Relaxed point defects in ZnMoO4 (C2/m)

Each is one defect in a periodic cell, named by the atoms that it adds and removes. Nearby atoms may have rearranged, and its site needn't be the most stable one. Unless it was free, the lattice is the bulk crystal's, which may come from another functional.

Zn in place of one O atom (Mo16O63Zn17, charge +3, atomic moments summing to 0.9 μB), loosely relaxed in r2SCAN:
96
Lattice="-8.2398 0 -6.7086 2.0605 -9.2965 -6.7164 -2.0605 -9.2965 6.7164" pbc="T T T"
Mo -4.21 -9.316 -10.74
Zn -7.167 -11.053 -10.063
Zn -7.14 -7.769 -10.083
O -5.796 -12.494 -9.972
O -5.872 -6.004 -9.92
O -5.823 -9.406 -9.812
O -7.359 -7.938 -8.118
O -7.264 -11.088 -7.837
O -4.883 -13.864 -7.661
Zn -5.841 -9.332 -7.656
O -4.755 -4.763 -7.593
O -4.441 -10.776 -7.528
O 0.373 -9.016 -7.513
O -4.212 -8.088 -7.404
Mo -3.166 -11.69 -6.797
Mo -8.248 -11.979 -6.664
Mo -8.165 -7.035 -6.746
Mo -3.032 -7.04 -6.69
Mo -8.213 -2.304 -6.707
O -1.994 -10.631 -6.087
O -6.961 -6.027 -6.015
O -6.954 -3.281 -6.027
O -7.43 -13.527 -5.92
O -1.726 -7.932 -5.944
O -6.529 -8.999 -5.79
Zn -5.364 -13.891 -5.718
Zn -0.478 -9.52 -5.662
Zn -5.452 -4.648 -5.703
O -4 -15.353 -5.407
O -3.917 -12.538 -5.38
O 1.177 -10.702 -5.419
O 1.644 -7.565 -5.411
O -3.839 -6.113 -5.373
O -3.975 -3.143 -5.35
Zn -8.578 -14.872 -5.063
Mo -6.301 -9.244 -4.06
O -0.042 -5.897 -4.113
Mo -1.145 -4.491 -4.124
Mo -1.123 -13.996 -3.967
O -5.545 -10.785 -3.812
O -5.564 -17.053 -3.707
O -5.497 -13.914 -3.613
O -0.289 -9.334 -3.622
O -5.425 -4.667 -3.606
O -0.287 -12.537 -3.505
O -5.321 -7.938 -3.485
Zn -4.145 -15.653 -3.383
Zn -4.114 -12.149 -3.389
Zn -9.154 -7.556 -3.448
O -5.26 -1.295 -3.432
Zn -9.199 -10.912 -3.315
Zn -4.068 -6.349 -3.344
Zn -4.1 -2.943 -3.341
O -2.862 -17.293 -3.202
O -2.854 -10.603 -3.183
O -7.871 -6.055 -3.209
O -2.762 -13.975 -3.142
O -7.893 -9.238 -3.093
O -2.625 -7.74 -3.06
O -2.619 -4.654 -3.085
O -7.88 -12.443 -2.941
O -2.617 -1.526 -2.917
Mo -1.896 -9.257 -2.664
Mo -7.038 -4.624 -2.719
Mo -7.011 -13.895 -2.595
O -4.414 -12.477 -1.419
O -4.312 -15.421 -1.339
O -9.569 -10.597 -1.334
O -9.295 -7.678 -1.321
O -4.3 -6.045 -1.323
O -4.305 -3.289 -1.344
Zn -2.97 -13.882 -1.055
Zn -7.847 -9.302 -0.937
O -1.684 -9.35 -0.923
Zn -2.69 -4.691 -0.93
O -6.401 -7.896 -0.778
O -1.111 -6.03 -0.808
O -1.423 -15.205 -0.718
O -1.437 -12.517 -0.737
O -6.291 -10.592 -0.701
O -1.188 -3.307 -0.723
Mo -0.558 -16.716 -0.553
Mo -5.105 -11.615 0.04
Mo -5.177 -6.934 -0.021
O -3.985 -7.933 0.743
O -3.846 -10.644 0.75
O -3.601 -13.55 0.897
Zn -2.44 -9.185 0.916
O -8.507 -9.537 0.959
O -3.323 -4.745 0.999
O -0.866 -7.879 1.276
O -0.493 -10.946 1.373
O -2.404 -9.29 3.03
O -2.308 -12.398 3.087
O -2.375 -6.156 3.286
Mo -3.931 -9.297 4.032

Zn in place of one O atom (Mo16O63Zn17, charge +1, atomic moments summing to 0.9 μB), loosely relaxed in r2SCAN:
96
Lattice="-8.2398 0 -6.7086 2.0605 -9.2965 -6.7164 -2.0605 -9.2965 6.7164" pbc="T T T"
Mo -4.212 -9.372 -10.725
O -5.837 -5.998 -10.12
O -5.806 -12.418 -9.883
O -5.768 -9.436 -9.803
O -7.32 -7.891 -8.089
O -7.388 -10.804 -7.961
O -4.815 -13.921 -7.687
Zn -5.848 -9.32 -7.665
O -4.859 -4.809 -7.677
O 0.47 -8.888 -7.621
O -4.31 -10.656 -7.455
O -4.29 -7.967 -7.517
Mo -3.04 -11.583 -6.719
Mo -8.218 -7.048 -6.729
Mo -3.118 -6.946 -6.74
Mo -8.22 -2.372 -6.694
O -7.093 -12.836 -5.96
O -1.804 -10.575 -6.023
O -1.906 -7.921 -5.991
O -7.041 -6.002 -6.014
O -6.917 -3.294 -5.99
Zn -5.338 -13.777 -5.779
Zn -0.336 -9.284 -5.666
O -6.453 -9.192 -5.75
Zn -5.472 -4.67 -5.735
O -3.945 -15.285 -5.369
O -3.843 -12.465 -5.36
O 1.164 -10.799 -5.42
O -3.989 -6.088 -5.395
O -3.893 -3.183 -5.36
O 1.122 -7.944 -5.298
Zn -6.89 -15.863 -5.185
Mo -1.143 -14.007 -3.972
Mo -6.282 -9.287 -4.001
Mo -1.139 -4.646 -4.003
O -5.669 -16.977 -3.879
O -5.499 -13.855 -3.605
O -5.438 -10.753 -3.609
O -5.454 -4.612 -3.61
O -0.258 -12.584 -3.523
O -0.336 -9.374 -3.537
O -5.443 -7.865 -3.464
O -0.278 -6.048 -3.467
Zn -4.114 -15.628 -3.366
Zn -9.175 -7.575 -3.353
Zn 0.99 -7.59 -3.361
Zn -4.106 -6.346 -3.365
O -5.188 -1.302 -3.447
Zn -4.091 -12.224 -3.318
Zn 1.005 -11.016 -3.346
Zn -4.035 -2.978 -3.309
O -2.975 -17.312 -3.234
O -2.752 -7.842 -3.184
O -7.936 -5.999 -3.226
O -2.762 -13.943 -3.094
O -7.887 -9.332 -3.108
O -2.729 -4.635 -3.071
O -7.925 -12.414 -2.993
O -2.8 -10.733 -3.033
O -2.614 -1.52 -2.836
Mo -7.083 -13.885 -2.688
Mo -1.935 -9.278 -2.65
Mo -7.061 -4.593 -2.724
O -4.323 -15.377 -1.379
O -9.294 -7.867 -1.359
O -4.378 -12.512 -1.285
O -9.6 -10.689 -1.337
O -4.315 -6.074 -1.335
O -4.286 -3.249 -1.279
Zn -7.925 -9.293 -0.954
Zn -2.861 -13.908 -0.947
O -1.706 -9.18 -0.907
Zn -2.727 -4.708 -0.936
O -1.334 -15.208 -0.684
O -1.331 -12.567 -0.721
O -6.403 -10.607 -0.715
O -1.234 -6.103 -0.746
O -1.159 -3.423 -0.712
O -6.384 -7.935 -0.624
Mo -0.364 -16.561 -0.274
Mo -0.016 -11.719 0.027
Mo -5.155 -11.557 0.036
Mo -5.142 -6.918 0.028
O -3.907 -10.579 0.756
O -3.916 -7.882 0.781
O -3.469 -14.053 0.98
O -8.605 -9.617 1
Zn -2.378 -9.237 0.974
O -3.372 -4.743 0.992
O -0.762 -10.743 1.333
O -0.797 -7.898 1.356
O -2.333 -12.475 3.053
O -2.434 -9.249 3.071
O -2.416 -6.179 3.24
Zn -1.044 -10.951 3.361
Mo -3.963 -9.255 4.048

Zn in place of one O atom (Mo16O63Zn17, charge -1, atomic moments summing to 0.9 μB), loosely relaxed in r2SCAN:
96
Lattice="-8.2398 0 -6.7086 2.0605 -9.2965 -6.7164 -2.0605 -9.2965 6.7164" pbc="T T T"
Mo -4.2 -9.317 -10.714
Zn -7.193 -10.999 -10.043
O -5.763 -12.402 -9.948
O -5.814 -9.347 -9.83
O -7.377 -7.837 -8.135
O -7.363 -10.78 -7.968
O -4.773 -13.825 -7.709
Zn -5.9 -9.307 -7.692
O -4.867 -5.025 -7.694
O 0.107 -9.13 -7.484
O -4.396 -7.946 -7.542
O -4.344 -10.667 -7.442
Mo -3.208 -6.944 -6.762
Mo -3.137 -11.673 -6.706
Mo -8.193 -2.344 -6.708
O -6.823 -3.227 -6.076
O -7.135 -12.773 -5.954
O -2.077 -7.97 -5.963
O -7.07 -5.926 -6.043
O -1.978 -10.675 -5.878
Zn -5.429 -14.024 -5.792
O -6.444 -9.164 -5.75
Zn -5.454 -4.651 -5.745
Zn -7.047 -15.803 -5.639
Zn -0.513 -9.351 -5.611
O 0.981 -7.996 -5.452
O -4.019 -12.563 -5.395
O 1.206 -10.863 -5.383
O -3.992 -6.067 -5.371
O -3.911 -3.18 -5.375
O -3.65 -15.308 -5.349
Mo -1.161 -13.896 -4.013
Mo -6.267 -9.266 -4.002
Mo -1.101 -4.654 -4.008
O -5.566 -17.029 -3.733
O -5.51 -13.914 -3.564
O -5.444 -10.744 -3.618
O -5.449 -4.641 -3.621
O -7.939 -15.272 -3.547
O -0.374 -9.422 -3.543
O -5.407 -7.855 -3.46
Zn 1.045 -7.61 -3.505
O -0.317 -6.119 -3.515
O -5.228 -1.317 -3.476
Zn -4.122 -15.608 -3.365
O -0.231 -12.57 -3.389
Zn -4.157 -12.265 -3.359
Zn -9.236 -7.554 -3.396
O -2.878 -17.181 -3.254
Zn -9.264 -10.926 -3.301
Zn -4.076 -6.321 -3.349
Zn -3.92 -2.851 -3.312
O -7.953 -5.991 -3.195
O -2.768 -13.877 -3.103
O -7.844 -9.308 -3.081
O -2.755 -7.858 -3.086
O -2.701 -4.603 -3.099
O -2.852 -10.756 -3.031
O -7.885 -12.404 -2.878
O -2.461 -1.543 -2.873
Mo -7.11 -13.948 -2.695
Mo -7.045 -4.581 -2.742
Mo -1.951 -9.328 -2.624
O -9.301 -7.766 -1.396
O -4.313 -15.407 -1.347
O -4.431 -12.545 -1.301
O -9.626 -10.572 -1.31
O -4.255 -6.019 -1.322
O -4.296 -3.194 -1.328
Zn -2.834 -13.933 -0.967
Zn -2.731 -4.604 -0.953
O -1.377 -15.309 -0.931
O -1.671 -9.319 -0.89
Zn -7.914 -9.191 -0.947
O -1.359 -12.553 -0.695
O -6.345 -10.523 -0.682
O -6.413 -7.84 -0.651
O -1.308 -6.073 -0.733
O -1.086 -3.425 -0.75
Mo -0.687 -16.875 -0.623
Mo 0.005 -6.988 -0.059
Mo -0.034 -11.682 0.024
Mo -5.142 -11.564 0.03
Mo -5.058 -6.959 -0.004
O -3.84 -8.017 0.63
O -3.836 -10.682 0.758
O -3.414 -13.986 0.97
O -8.556 -9.448 0.983
Zn -2.321 -9.308 1.012
O -3.367 -4.36 0.963
O -0.737 -7.894 1.307
O -0.737 -10.735 1.377
O -2.336 -9.224 3.033
O -2.421 -6.113 2.967
O -2.224 -12.545 3.103
Mo -3.921 -9.17 4.043

Zn in place of one Mo atom (Mo15O64Zn17, charge -4), loosely relaxed in r2SCAN:
96
Lattice="-8.2398 0 -6.7086 2.0605 -9.2965 -6.7164 -2.0605 -9.2965 6.7164" pbc="T T T"
Zn -4.13 -9.323 -10.476
O -6.124 -12.762 -10.005
Zn -6.99 -10.919 -10.004
Zn -6.984 -7.68 -9.999
O -6.086 -5.853 -9.984
O -6.006 -9.302 -9.52
O -7.522 -11.027 -7.951
O -7.514 -7.571 -7.945
Zn -5.611 -9.3 -7.682
O -4.854 -13.698 -7.631
O 0.501 -9.299 -7.609
O -4.856 -4.843 -7.625
O -4.197 -10.687 -7.315
O -4.211 -7.897 -7.32
Mo -8.071 -16.702 -6.657
Mo -8.076 -1.891 -6.659
Mo -2.992 -11.71 -6.608
Mo -2.997 -6.888 -6.609
O -6.873 -15.599 -6.055
O -6.875 -2.988 -6.05
O -1.823 -10.654 -5.877
O -6.406 -9.306 -5.894
O -1.831 -7.949 -5.881
O -7.087 -12.844 -5.846
O -7.087 -5.746 -5.848
Zn -5.489 -14.111 -5.718
Zn -5.491 -4.467 -5.712
Zn -0.28 -9.295 -5.618
O -3.843 -15.338 -5.39
O -3.828 -3.246 -5.38
O -3.907 -12.556 -5.3
O 1.098 -10.74 -5.263
O 1.102 -7.849 -5.262
O -3.91 -6.033 -5.308
Mo -6.244 -9.302 -4.13
Mo -1.138 -13.757 -4.024
Mo -1.141 -4.833 -4.026
O -5.866 -16.843 -3.656
O -5.477 -13.966 -3.614
O -5.416 -10.747 -3.63
O -5.414 -7.856 -3.638
O -5.477 -4.631 -3.622
O -5.902 -1.811 -3.619
O -0.451 -9.291 -3.504
O -0.416 -12.31 -3.445
Zn -9.231 -11.095 -3.435
Zn -9.214 -7.477 -3.423
O -0.389 -6.263 -3.438
Zn -4.326 -15.9 -3.349
Zn -4.125 -12.327 -3.308
O -7.826 -9.297 -3.279
Zn -4.134 -6.264 -3.314
Zn -4.321 -2.7 -3.345
O -2.755 -17.163 -3.072
O -2.667 -13.958 -3.051
O -2.782 -1.403 -3.077
O -7.74 -12.402 -3
O -2.868 -10.75 -3.012
O -2.863 -7.827 -3.027
O -7.715 -6.186 -2.964
O -2.667 -4.645 -3.049
Mo -7.055 -13.957 -2.67
Mo -7.054 -4.611 -2.673
Mo -1.994 -9.288 -2.619
O -9.388 -10.704 -1.582
O -9.389 -7.896 -1.582
O -4.229 -15.422 -1.335
O -4.49 -12.549 -1.333
O -4.506 -6.049 -1.338
O -4.22 -3.175 -1.331
Zn -2.545 -14.402 -0.966
Zn -7.963 -9.299 -1.048
Zn -2.543 -4.203 -0.963
O -1.701 -9.278 -0.884
O -1.059 -15.67 -0.742
O -6.439 -10.609 -0.665
O -6.43 -8.005 -0.654
O -1.061 -2.93 -0.743
O -1.35 -12.863 -0.579
O -1.348 -5.74 -0.581
Mo -5.163 -11.592 -0.003
Mo -5.166 -7 0.001
Mo -0.064 -11.865 0.074
Mo -0.061 -6.732 0.078
O -9.295 -9.297 0.515
O -3.857 -10.645 0.673
O -3.85 -7.925 0.691
O -3.438 -14.347 0.935
O -3.438 -4.264 0.937
Zn -2.348 -9.289 0.97
O -0.819 -10.783 1.318
O -0.811 -7.804 1.334
O -2.198 -12.724 2.955
O -2.438 -9.304 3.007
O -2.175 -5.85 2.97
Mo -3.915 -9.292 4.067

Zn in place of one Mo atom (Mo15O64Zn17, charge -3, atomic moments summing to 0.9 μB), loosely relaxed in r2SCAN:
96
Lattice="-8.2398 0 -6.7086 2.0605 -9.2965 -6.7164 -2.0605 -9.2965 6.7164" pbc="T T T"
Zn -4.412 -9.307 -10.889
O -6.026 -12.663 -9.958
Zn -7.082 -10.906 -9.987
Zn -7.081 -7.69 -9.982
O -5.999 -5.952 -9.936
O -6.007 -9.298 -9.594
O -7.515 -10.961 -7.936
O -7.505 -7.636 -7.924
Zn -5.625 -9.297 -7.732
O -4.84 -13.738 -7.624
O 0.521 -9.299 -7.599
O -4.842 -4.806 -7.622
O -4.206 -10.691 -7.364
O -4.216 -7.893 -7.367
Mo -8.087 -16.645 -6.643
Mo -3.011 -11.702 -6.63
Mo -3.014 -6.892 -6.63
Mo -8.089 -1.952 -6.643
O -6.871 -15.591 -5.987
O -6.871 -2.998 -5.981
O -7.095 -12.835 -5.867
O -1.834 -10.654 -5.9
O -6.362 -9.31 -5.881
O -1.842 -7.948 -5.902
O -7.098 -5.75 -5.867
Zn -5.48 -14.064 -5.718
Zn -5.479 -4.516 -5.715
Zn -0.3 -9.295 -5.63
O -3.844 -15.326 -5.387
O -3.826 -3.259 -5.375
O -3.929 -12.54 -5.312
O 1.097 -10.738 -5.274
O 1.101 -7.852 -5.272
O -3.935 -6.049 -5.319
Mo -6.246 -9.303 -4.114
Mo -1.135 -13.786 -4.015
Mo -1.14 -4.808 -4.016
O -5.691 -16.99 -3.731
O -5.728 -1.636 -3.704
O -5.475 -13.999 -3.599
O -5.43 -10.75 -3.599
O -5.431 -7.851 -3.611
O -5.475 -4.588 -3.605
O -0.453 -9.289 -3.516
Zn -4.266 -15.84 -3.367
O -0.378 -12.351 -3.433
Zn -9.235 -11.066 -3.408
Zn -9.217 -7.516 -3.399
O -0.357 -6.224 -3.421
Zn -4.269 -2.747 -3.363
Zn -4.125 -12.314 -3.306
O -7.838 -9.301 -3.261
Zn -4.136 -6.276 -3.314
O -2.677 -13.96 -3.056
O -2.864 -7.828 -3.05
O -2.68 -4.645 -3.053
O -2.753 -17.154 -3.039
O -7.795 -12.44 -3.036
O -2.862 -10.751 -3.04
O -7.769 -6.161 -3
O -2.775 -1.416 -3.041
Mo -7.059 -13.961 -2.663
Mo -7.057 -4.62 -2.662
Mo -2.008 -9.288 -2.625
O -9.39 -10.705 -1.526
O -9.388 -7.899 -1.526
O -4.235 -15.407 -1.338
O -4.45 -12.55 -1.322
O -4.48 -6.049 -1.332
O -4.228 -3.189 -1.335
Zn -7.954 -9.304 -1.004
Zn -2.57 -14.335 -0.949
O -1.733 -9.279 -0.89
Zn -2.569 -4.265 -0.948
O -1.041 -15.585 -0.716
O -6.428 -10.624 -0.674
O -6.419 -7.999 -0.656
O -1.042 -3.017 -0.712
O -1.36 -12.801 -0.599
O -1.364 -5.804 -0.601
Mo -5.155 -11.6 0.003
Mo -5.16 -6.996 0.007
Mo -0.065 -11.831 0.072
Mo -0.064 -6.762 0.077
O -9.212 -9.299 0.612
O -3.868 -10.642 0.695
O -3.856 -7.923 0.71
O -3.437 -14.33 0.949
O -3.436 -4.288 0.949
Zn -2.356 -9.29 0.978
O -0.817 -10.769 1.332
O -0.809 -7.82 1.346
O -2.235 -12.677 2.97
O -2.437 -9.304 3.029
O -2.207 -5.899 2.985
Mo -3.923 -9.292 4.081

Zn in place of one Mo atom (Mo15O64Zn17, charge -5, atomic moments summing to 0.9 μB), loosely relaxed in r2SCAN:
96
Lattice="-8.2398 0 -6.7086 2.0605 -9.2965 -6.7164 -2.0605 -9.2965 6.7164" pbc="T T T"
Zn -4.133 -9.329 -10.467
O -6.141 -12.758 -9.983
Zn -6.997 -10.919 -10.002
Zn -6.989 -7.681 -9.997
O -6.094 -5.862 -9.962
O -6.013 -9.303 -9.514
O -7.512 -11.02 -7.937
O -7.498 -7.577 -7.928
Zn -5.556 -9.293 -7.679
O -4.836 -13.715 -7.628
O 0.518 -9.304 -7.608
O -4.839 -4.815 -7.623
O -4.192 -10.704 -7.317
O -4.209 -7.869 -7.329
Mo -8.062 -16.701 -6.651
Mo -8.071 -1.894 -6.656
Mo -2.983 -11.734 -6.593
Mo -2.986 -6.856 -6.595
O -6.86 -15.598 -6.052
O -6.866 -2.986 -6.044
O -1.805 -10.668 -5.863
O -6.392 -9.307 -5.886
O -1.815 -7.939 -5.873
O -7.101 -12.858 -5.842
O -7.106 -5.728 -5.841
Zn -5.47 -14.087 -5.708
Zn -5.476 -4.489 -5.703
Zn -0.303 -9.293 -5.624
O -3.848 -15.351 -5.387
O -3.833 -3.231 -5.373
O -3.96 -12.56 -5.29
O 1.107 -10.734 -5.268
O 1.113 -7.857 -5.265
O -3.968 -6.027 -5.299
Mo -6.241 -9.302 -4.121
Mo -1.137 -13.739 -4.032
Mo -1.141 -4.852 -4.037
O -5.865 -16.855 -3.676
O -5.488 -13.978 -3.603
O -5.42 -10.747 -3.607
O -5.426 -7.85 -3.618
O -5.489 -4.619 -3.61
O -5.91 -1.812 -3.617
O -0.423 -12.274 -3.465
O -0.456 -9.289 -3.51
O -0.393 -6.297 -3.455
Zn -9.228 -7.464 -3.425
Zn -4.329 -15.918 -3.339
Zn -4.121 -12.334 -3.307
O -7.829 -9.3 -3.282
Zn -4.132 -6.257 -3.315
Zn -4.322 -2.69 -3.334
O -2.731 -17.149 -3.072
O -2.662 -13.938 -3.051
O -2.766 -1.412 -3.081
O -7.75 -12.399 -3.011
O -2.87 -10.748 -3.002
O -2.873 -7.832 -3.018
O -7.722 -6.188 -2.967
O -2.667 -4.662 -3.049
Mo -7.063 -13.954 -2.667
Mo -7.062 -4.612 -2.67
Mo -1.995 -9.287 -2.616
O -9.387 -10.709 -1.584
O -9.384 -7.894 -1.583
O -4.208 -15.433 -1.356
O -4.468 -12.556 -1.33
O -4.491 -6.043 -1.336
O -4.198 -3.161 -1.346
Zn -7.961 -9.302 -1.058
Zn -2.55 -14.402 -0.97
Zn -2.549 -4.207 -0.968
O -1.693 -9.273 -0.882
O -1.042 -15.657 -0.736
O -6.432 -10.616 -0.683
O -6.422 -8.004 -0.671
O -1.046 -2.947 -0.737
O -1.352 -12.854 -0.594
O -1.354 -5.755 -0.596
Mo -5.159 -11.599 -0.007
Mo -5.164 -6.997 -0.003
Mo -0.066 -11.867 0.074
Mo -0.063 -6.731 0.078
O -9.28 -9.299 0.507
O -3.855 -10.644 0.668
O -3.847 -7.924 0.685
O -3.488 -14.373 0.919
O -3.484 -4.245 0.923
Zn -2.353 -9.289 0.97
O -0.819 -10.782 1.316
O -0.81 -7.805 1.336
O -2.224 -12.706 2.919
O -2.192 -5.861 2.941
O -2.431 -9.304 2.997
Zn -1.012 -11.108 3.27
Mo -3.909 -9.292 4.066

Mo in place of one O atom (Mo17O63Zn16, charge +2, atomic moments summing to 1.8 μB), loosely relaxed in r2SCAN:
96
Lattice="-8.2398 0 -6.7086 2.0605 -9.2965 -6.7164 -2.0605 -9.2965 6.7164" pbc="T T T"
O -6.401 -10.744 -11.973
O -6.44 -7.851 -11.99
Mo -4.477 -9.303 -10.991
O -5.994 -12.661 -9.975
O -5.983 -5.956 -9.948
O -5.851 -9.293 -9.791
O -7.429 -10.717 -8.072
O -7.45 -7.882 -8.068
Zn -5.913 -9.298 -7.672
O -4.692 -13.604 -7.641
O -4.662 -5.009 -7.63
O -4.437 -10.687 -7.55
O -4.443 -7.905 -7.539
O 0.324 -9.28 -7.405
Mo -3.231 -11.702 -6.832
Mo -3.238 -6.881 -6.83
Mo -8.226 -11.543 -6.657
Mo -8.222 -7.028 -6.657
Mo -8.216 -2.605 -6.729
O -6.859 -3.602 -6.372
O -6.9 -14.97 -6.331
O -2.028 -10.685 -6.099
O -2.036 -7.894 -6.087
O -6.969 -12.42 -5.86
O -6.965 -6.149 -5.861
Zn -5.406 -13.821 -5.719
O -6.641 -9.3 -5.743
Zn -0.778 -9.286 -5.72
Zn -5.398 -4.763 -5.706
O -3.947 -15.348 -5.36
O -3.944 -3.245 -5.356
O -3.902 -12.513 -5.348
O -3.903 -6.081 -5.335
Mo -1.139 -13.935 -4.064
Mo -1.133 -4.658 -4.064
O -5.589 -17.191 -4
Mo -6.342 -9.302 -3.987
O -5.57 -1.4 -3.983
O -0.359 -12.378 -3.925
O -0.344 -6.212 -3.94
O -0.312 -9.305 -3.786
O -5.512 -13.962 -3.615
O -5.461 -10.738 -3.589
O -5.435 -7.882 -3.585
O -5.51 -4.627 -3.612
Zn -4.188 -15.67 -3.4
Zn -4.105 -12.205 -3.356
Zn -4.09 -6.402 -3.35
Zn -4.187 -2.923 -3.394
Zn -9.174 -11.033 -3.336
Zn 1.022 -11.035 -3.33
Zn -9.2 -7.576 -3.339
Zn 1.017 -7.567 -3.327
O -2.682 -13.913 -3.1
O -2.752 -10.706 -3.147
O -2.722 -7.878 -3.084
O -2.671 -4.688 -3.093
O -2.907 -17.208 -3.007
O -7.894 -9.3 -2.984
O -2.853 -1.423 -2.998
O -7.819 -12.421 -2.801
O -7.815 -6.195 -2.834
Mo -1.855 -9.312 -2.679
Mo -7.05 -13.966 -2.627
Mo -7.059 -4.646 -2.641
O -4.315 -15.38 -1.412
O -4.262 -12.512 -1.362
O -9.761 -10.769 -1.41
O -9.734 -7.809 -1.39
O -4.272 -6.068 -1.363
O -4.317 -3.218 -1.41
Zn -2.809 -13.887 -0.994
Zn -2.802 -4.694 -0.993
O -1.661 -9.359 -0.927
O -1.102 -12.653 -0.675
O -6.173 -10.691 -0.657
O -6.169 -7.905 -0.66
O -1.103 -5.925 -0.682
Zn -7.484 -9.293 -0.556
O -1.522 -15.301 -0.463
O -1.513 -3.285 -0.433
Mo 0.005 -15.979 -0.019
Mo -10.024 -9.302 0.028
Mo -4.988 -11.716 0.107
Mo -4.988 -6.874 0.101
O -3.516 -13.582 0.943
O -3.827 -10.684 0.87
O -3.813 -7.9 0.852
O -3.514 -5.001 0.94
Zn -2.357 -9.299 1.017
O -0.903 -10.725 1.408
O -0.9 -7.863 1.388
O -2.534 -9.263 3.199
O -2.215 -12.676 3.307
O -2.222 -5.921 3.305
Mo -4.043 -9.296 4.155

Mo in place of one O atom (Mo17O63Zn16, charge +4), loosely relaxed in r2SCAN:
96
Lattice="-8.2398 0 -6.7086 2.0605 -9.2965 -6.7164 -2.0605 -9.2965 6.7164" pbc="T T T"
Mo -4.188 -9.341 -10.672
O -5.972 -6.073 -10.279
O -5.822 -12.491 -9.78
O -5.734 -9.526 -9.821
O -7.277 -7.968 -8.104
O 0.309 -8.972 -7.758
O -7.201 -11.109 -7.738
O -4.8 -5.059 -7.658
Zn -5.773 -9.245 -7.576
O -4.117 -8 -7.539
O -4.324 -10.632 -7.437
Mo -2.945 -11.471 -6.774
Mo -8.211 -7.136 -6.725
Mo -3.025 -6.917 -6.721
Mo -8.243 -16.212 -6.574
Mo -8.074 -12.045 -6.54
Zn -5.07 -13.368 -6.106
O -1.688 -10.486 -6.134
O -1.782 -7.839 -5.956
O -7.084 -6.042 -6.013
O -6.914 -3.31 -6.041
O -7.022 -13.559 -5.94
Zn -0.233 -9.246 -5.798
O -6.565 -8.911 -5.764
Zn -5.482 -4.727 -5.771
O -4.427 -15.239 -5.365
O 1.202 -10.789 -5.444
O 1.285 -7.939 -5.352
O -3.982 -6.154 -5.377
O -3.911 -3.164 -5.414
O -3.679 -12.357 -5.348
O -8.412 -11.042 -5.163
Mo -6.402 -15.249 -4.627
Mo -1.157 -14.014 -4.017
Mo -6.404 -9.236 -4.033
Mo -1.185 -4.636 -4.049
O -5.762 -16.793 -3.762
O -5.57 -10.743 -3.797
O -5.671 -13.621 -3.653
O -5.489 -4.649 -3.696
O -0.265 -12.599 -3.553
O -0.27 -9.396 -3.538
O -0.292 -6.031 -3.536
O -3.142 -17.485 -3.391
Zn 1.019 -11.066 -3.405
O -5.463 -7.928 -3.413
Zn -4.083 -6.437 -3.395
Zn -4.047 -3.043 -3.359
O -5.2 -1.292 -3.439
Zn -4.17 -12.12 -3.31
Zn 0.841 -7.622 -3.32
O -8.003 -6.053 -3.328
Zn -3.779 -15.694 -3.238
O -2.702 -7.874 -3.188
O -2.777 -13.949 -3.128
O -2.805 -10.73 -3.074
O -7.995 -9.226 -3.057
O -2.748 -4.665 -3.074
O -2.633 -1.646 -2.895
Mo -7.069 -4.7 -2.808
O -8.19 -12.503 -2.728
Mo -7.229 -13.905 -2.583
Mo -1.907 -9.31 -2.649
O -4.222 -15.334 -1.375
O -4.333 -6.113 -1.392
O -4.385 -12.448 -1.303
O -9.627 -10.621 -1.305
O -4.34 -3.243 -1.307
O -9.336 -7.678 -1.117
O -6.742 -4.949 -1.052
Zn -7.989 -9.346 -0.98
Zn -2.686 -4.786 -0.962
Zn -2.866 -13.847 -0.926
O -1.754 -9.222 -0.895
O -6.433 -10.575 -0.755
O -6.487 -7.867 -0.757
O -1.188 -6.187 -0.803
O -1.178 -3.448 -0.746
O -1.141 -15.112 -0.523
O -1.333 -12.56 -0.515
Mo -5.377 -6.756 -0.084
Mo -5.174 -11.49 0.019
Mo 0.005 -2.401 -0.021
O -3.97 -10.456 0.747
O -4.222 -7.686 0.807
O -3.554 -14.096 0.946
Zn -2.64 -8.957 0.901
O -3.43 -4.808 0.949
O -8.517 -9.506 1.057
O -0.937 -7.923 1.32
O -2.378 -12.445 2.914
O -2.471 -9.267 3.031
Zn -1.058 -7.612 3.331
O -2.485 -6.196 3.258
Zn -1.149 -10.911 3.371
Mo -4.052 -9.352 3.986
